Relaxed point defects in LaPtAu (Pmma)

Each is one defect in a periodic cell, named by the atoms that it adds and removes. Nearby atoms may have rearranged, and its site needn't be the most stable one. Unless it was free, the lattice is the bulk crystal's, which may come from another functional.

One Pt vacancy (Au24La24Pt23), relaxed in r2SCAN:
71
Lattice="0 7.9113 -7.7608 0 0 -15.5217 -13.3615 0 -31.0434" pbc="T T T"
La -12.62 3.958 -48.444
Pt -12.093 5.949 -46.024
Au -11.883 5.907 -43.156
Au -11.953 2.004 -43.148
Pt -10.021 3.889 -42.185
La -12.602 0 -40.731
La -12.62 3.954 -40.683
Au -10.021 1.887 -40.228
Au -10.021 5.909 -40.177
Pt -12.093 1.963 -38.263
Pt -12.071 5.983 -38.226
Pt -7.971 5.983 -38.226
La -10.021 0 -37.371
La -10.021 3.962 -37.355
Au -11.883 2.005 -35.395
Au -8.159 2.005 -35.395
Au -11.953 5.907 -35.387
Au -8.09 5.907 -35.387
Pt -10.021 0 -34.432
Pt -10.021 4.022 -34.424
La -12.6 0 -32.934
La -7.423 3.958 -32.922
Au -10.021 6.025 -32.467
Au -10.021 2.002 -32.417
Pt -5.446 5.959 -31.61
Pt -12.071 1.929 -30.465
Pt -7.971 1.929 -30.465
Pt -7.949 5.949 -30.502
La -10.021 3.949 -29.594
La -10.021 0 -29.417
La -5.935 3.969 -29.157
La -5.927 0 -29.146
Au -8.09 2.004 -27.627
Au -8.159 5.907 -27.634
Au -5.198 1.994 -26.685
Au -5.229 5.935 -26.673
La -7.44 0 -25.209
La -7.423 3.954 -25.161
La -3.34 3.961 -24.718
Pt -5.446 1.953 -23.849
Pt -5.45 5.931 -23.829
Pt -1.23 5.931 -23.829
Pt -7.949 1.963 -22.741
Au -3.34 1.974 -21.935
Au -3.34 5.919 -21.913
La -5.945 0 -21.378
La -5.935 3.942 -21.397
Pt -3.34 0 -19.907
Pt -3.34 3.929 -19.903
Au -5.229 1.976 -18.912
Au -1.452 1.976 -18.912
Au -5.198 5.918 -18.924
Au -1.483 5.918 -18.924
La -7.443 0 -17.413
La -3.34 0 -16.96
La -3.34 3.951 -16.957
Pt -5.45 1.98 -16.069
Pt -1.23 1.98 -16.069
Pt -1.235 5.959 -16.088
Au -3.34 1.993 -14.153
Au -3.34 5.938 -14.174
La -0.753 0 -13.625
La -0.746 3.969 -13.636
Pt -3.34 0 -12.138
Pt -3.34 3.982 -12.142
Au -1.483 1.994 -11.163
Au -1.452 5.935 -11.151
La -3.34 0 -9.198
Pt -1.235 1.953 -8.327
La -0.735 0 -5.857
La -0.746 3.942 -5.875
